Relaxed structures: R-3m CdCl2(0001) on R-3m NaInS2(10-11)

8 cells of CdCl2(0001) on 4 of NaInS2(10-11), with [1-210] along [1-210]; the film is strained by +0.1% and −0.9% in the plane and +0.6% along its normal. The learned potential PET-MAD placed the film on the substrate, for up to three pairs of terminations. DFT then relaxed up to 6 Å on each side of the interface, with the rest of the substrate held and the rest of the film rigid, and the same atoms of each slab alone.

The interface (32 Cd, 64 Cl, 24 In, 24 Na and 48 S atoms), relaxed in r2SCAN+rVV10:
192
Lattice="-7.6152 0 0 3.8076 -13.3142 0 0 0 56" pbc="T T F"
Na -1.945 -9.679 6.883
Na -3.849 -3.022 6.883
S -0.02 -7.823 7.34
S -3.775 -7.7 7.279
S -1.924 -1.166 7.34
S -5.679 -1.043 7.279
In -3.822 -13.216 8.41
In 0.026 -13.139 8.421
In -5.726 -6.559 8.41
In -1.878 -6.482 8.421
S -1.924 -11.369 9.051
S 1.923 -11.428 9.095
S 0.019 -4.771 9.095
S -3.828 -4.712 9.051
Na -3.848 -9.374 9.788
Na 0.037 -9.396 9.799
Na -5.751 -2.717 9.788
Na -1.867 -2.739 9.799
S -1.926 -7.428 10.786
S 1.923 -7.438 10.79
S -3.83 -0.771 10.786
S 0.019 -0.78 10.79
In 1.902 -12.416 11.539
In -0.001 -5.759 11.539
In -1.903 -12.404 11.56
In -3.807 -5.747 11.56
S -3.808 -10.81 12.385
S 0 -10.81 12.385
S -5.711 -4.153 12.385
S -1.904 -4.153 12.385
Na -1.904 -8.835 13.168
Na 1.904 -8.835 13.168
Na -3.808 -2.178 13.168
Na 0 -2.178 13.168
S -3.808 -6.859 13.952
S 0 -6.859 13.952
S -5.711 -0.202 13.952
S -1.904 -0.202 13.952
In -3.808 -11.891 14.795
In 0 -11.891 14.795
In -5.711 -5.234 14.795
In -1.904 -5.234 14.795
S -1.904 -10.266 15.637
S 1.904 -10.266 15.637
S -3.808 -3.609 15.637
S 0 -3.609 15.637
Na -3.808 -8.29 16.421
Na 0 -8.29 16.421
Na -5.711 -1.633 16.421
Na -1.904 -1.633 16.421
S -3.808 -12.972 17.204
S 0 -12.972 17.204
S -5.711 -6.315 17.204
S -1.904 -6.315 17.204
In -1.904 -11.347 18.047
In 1.904 -11.347 18.047
In -3.808 -4.69 18.047
In 0 -4.69 18.047
S -3.808 -9.722 18.889
S 0 -9.722 18.889
S -5.711 -3.064 18.889
S -1.904 -3.064 18.889
Na -1.904 -7.746 19.673
Na 1.904 -7.746 19.673
Na -3.808 -1.089 19.673
Na 0 -1.089 19.673
S -1.904 -12.428 20.457
S 1.904 -12.428 20.457
S -3.808 -5.77 20.457
S 0 -5.77 20.457
In -3.806 -10.824 21.31
In 0 -10.831 21.289
In -5.711 -4.165 21.307
In -1.904 -4.169 21.284
S -1.884 -9.154 22.058
S 1.887 -9.146 22.056
S -3.792 -2.492 22.057
S -0.016 -2.483 22.058
Na -3.846 -7.195 23.056
Na 0.039 -7.206 23.061
Na -5.749 -0.534 23.077
Na -1.869 -0.549 23.079
S -5.726 -5.165 23.747
S 0.014 -11.87 23.823
S -3.827 -11.813 23.756
S -1.885 -5.213 23.788
In -1.915 -10.097 24.428
In 1.919 -10.039 24.435
In -3.829 -3.449 24.419
In 0.014 -3.393 24.43
S -3.781 -8.777 25.502
S -0.016 -8.824 25.512
S -1.933 -2.202 25.522
S -5.695 -2.14 25.508
Na -1.89 -6.868 26.007
Na -3.779 -0.235 26.088
Cl 0.68 -10.55 28.723
Cl -3.113 -10.531 28.744
Cl -5.067 -7.168 28.662
Cl -1.279 -7.131 28.703
Cl -3.164 -3.855 28.707
Cl 0.603 -3.869 28.681
Cl -5.002 -0.456 28.703
Cl -1.257 -0.483 28.694
Cd -3.186 -8.295 30.12
Cd 0.676 -8.298 30.079
Cd -5.08 -4.961 30.109
Cd -6.962 -1.641 30.052
Cd -1.227 -11.586 30.237
Cd 2.584 -11.622 30.188
Cd -1.269 -4.928 30.21
Cd -3.135 -1.633 30.158
Cl -5.08 -2.729 31.54
Cl -3.132 -12.781 31.589
Cl 0.672 -12.742 31.627
Cl 2.554 -9.39 31.588
Cl -1.231 -9.333 31.575
Cl -3.181 -6.08 31.579
Cl 0.651 -6.093 31.564
Cl -1.234 -2.708 31.596
Cl -1.249 -11.597 34.535
Cl 2.558 -11.597 34.535
Cl -3.153 -8.269 34.535
Cl 0.655 -8.269 34.535
Cl -5.057 -4.94 34.535
Cl -1.249 -4.94 34.535
Cl -6.961 -1.612 34.535
Cl -3.153 -1.612 34.535
Cd -3.153 -12.707 35.984
Cd 0.654 -12.707 35.984
Cd -1.249 -9.378 35.984
Cd 2.558 -9.378 35.984
Cd -3.153 -6.05 35.984
Cd 0.654 -6.05 35.984
Cd -5.057 -2.721 35.984
Cd -1.249 -2.721 35.984
Cl -3.153 -10.488 37.433
Cl 0.655 -10.488 37.433
Cl -5.057 -7.159 37.433
Cl -1.249 -7.159 37.433
Cl -3.153 -3.831 37.433
Cl 0.654 -3.831 37.433
Cl -5.057 -0.502 37.433
Cl -1.249 -0.502 37.433
Cl -3.153 -12.707 40.365
Cl 0.654 -12.707 40.365
Cl -1.249 -9.378 40.365
Cl 2.558 -9.378 40.365
Cl -3.153 -6.05 40.365
Cl 0.654 -6.05 40.365
Cl -5.057 -2.721 40.365
Cl -1.249 -2.721 40.365
Cd -3.153 -10.488 41.813
Cd 0.655 -10.488 41.813
Cd -5.057 -7.159 41.813
Cd -1.249 -7.159 41.813
Cd -3.153 -3.831 41.813
Cd 0.654 -3.831 41.813
Cd -5.057 -0.502 41.813
Cd -1.249 -0.502 41.813
Cl -1.249 -11.597 43.262
Cl 2.558 -11.597 43.262
Cl -3.153 -8.269 43.262
Cl 0.655 -8.269 43.262
Cl -5.057 -4.94 43.262
Cl -1.249 -4.94 43.262
Cl -6.961 -1.612 43.262
Cl -3.153 -1.612 43.262
Cl -3.157 -10.475 46.198
Cl 0.651 -10.475 46.198
Cl -5.06 -7.147 46.198
Cl -1.253 -7.147 46.198
Cl -3.157 -3.818 46.198
Cl 0.651 -3.818 46.198
Cl -5.06 -0.49 46.198
Cl -1.253 -0.49 46.198
Cd -1.254 -11.586 47.643
Cd 2.553 -11.586 47.643
Cd -3.158 -8.258 47.643
Cd 0.65 -8.258 47.643
Cd -5.062 -4.929 47.643
Cd -1.254 -4.929 47.643
Cd -6.966 -1.601 47.643
Cd -3.158 -1.601 47.643
Cl -3.159 -12.698 49.093
Cl 0.649 -12.698 49.093
Cl -1.255 -9.37 49.093
Cl 2.553 -9.37 49.093
Cl -3.159 -6.041 49.093
Cl 0.649 -6.041 49.093
Cl -5.063 -2.713 49.093
Cl -1.255 -2.713 49.093

The strained slab of R-3m CdCl2(0001) alone (32 Cd and 64 Cl atoms), relaxed in r2SCAN+rVV10:
96
Lattice="-7.6152 0 0 3.8076 -13.3142 0 0 0 33.6" pbc="T T F"
Cl -3.157 -10.511 6.595
Cl 0.653 -10.508 6.593
Cl -5.063 -7.183 6.595
Cl -1.254 -7.181 6.593
Cl -3.161 -3.854 6.591
Cl 0.649 -3.852 6.59
Cl -5.062 -0.525 6.59
Cl -1.255 -0.525 6.593
Cd -1.255 -11.618 8.037
Cd 2.554 -11.622 8.048
Cd -3.157 -8.291 8.045
Cd 0.649 -8.291 8.044
Cd -5.063 -4.963 8.044
Cd -1.255 -4.962 8.041
Cd -6.964 -1.634 8.042
Cd -3.158 -1.635 8.043
Cl -3.157 -12.732 9.487
Cl 0.647 -12.732 9.484
Cl -1.254 -9.403 9.487
Cl 2.553 -9.402 9.488
Cl -3.158 -6.073 9.487
Cl 0.647 -6.074 9.486
Cl -5.062 -2.746 9.488
Cl -1.254 -2.745 9.486
Cl -1.253 -11.605 12.452
Cl 2.555 -11.605 12.452
Cl -3.157 -8.277 12.452
Cl 0.651 -8.277 12.452
Cl -5.061 -4.948 12.452
Cl -1.253 -4.948 12.452
Cl -6.964 -1.619 12.452
Cl -3.157 -1.619 12.452
Cd -3.157 -12.715 13.901
Cd 0.651 -12.715 13.901
Cd -1.253 -9.386 13.901
Cd 2.555 -9.386 13.901
Cd -3.157 -6.058 13.901
Cd 0.651 -6.058 13.901
Cd -5.061 -2.729 13.901
Cd -1.253 -2.729 13.901
Cl -3.157 -10.496 15.349
Cl 0.651 -10.496 15.349
Cl -5.061 -7.167 15.349
Cl -1.253 -7.167 15.349
Cl -3.157 -3.839 15.349
Cl 0.651 -3.839 15.349
Cl -5.061 -0.51 15.349
Cl -1.253 -0.51 15.349
Cl -3.157 -12.715 18.281
Cl 0.651 -12.715 18.281
Cl -1.253 -9.386 18.281
Cl 2.555 -9.386 18.281
Cl -3.157 -6.058 18.281
Cl 0.651 -6.058 18.281
Cl -5.061 -2.729 18.281
Cl -1.253 -2.729 18.281
Cd -3.157 -10.496 19.73
Cd 0.651 -10.496 19.73
Cd -5.061 -7.167 19.73
Cd -1.253 -7.167 19.73
Cd -3.157 -3.839 19.73
Cd 0.651 -3.839 19.73
Cd -5.061 -0.51 19.73
Cd -1.253 -0.51 19.73
Cl -1.253 -11.605 21.179
Cl 2.555 -11.605 21.179
Cl -3.157 -8.277 21.179
Cl 0.651 -8.277 21.179
Cl -5.061 -4.948 21.179
Cl -1.253 -4.948 21.179
Cl -6.964 -1.619 21.179
Cl -3.157 -1.619 21.179
Cl -3.16 -10.483 24.115
Cl 0.647 -10.483 24.115
Cl -5.064 -7.155 24.115
Cl -1.256 -7.155 24.115
Cl -3.16 -3.826 24.115
Cl 0.647 -3.826 24.115
Cl -5.064 -0.498 24.115
Cl -1.256 -0.498 24.115
Cd -1.258 -11.594 25.559
Cd 2.55 -11.594 25.559
Cd -3.162 -8.266 25.559
Cd 0.646 -8.266 25.559
Cd -5.065 -4.937 25.559
Cd -1.258 -4.937 25.559
Cd -6.969 -1.609 25.559
Cd -3.162 -1.609 25.559
Cl -3.162 -12.706 27.01
Cl 0.645 -12.706 27.01
Cl -1.259 -9.378 27.01
Cl 2.549 -9.378 27.01
Cl -3.162 -6.049 27.01
Cl 0.645 -6.049 27.01
Cl -5.066 -2.721 27.01
Cl -1.259 -2.721 27.01
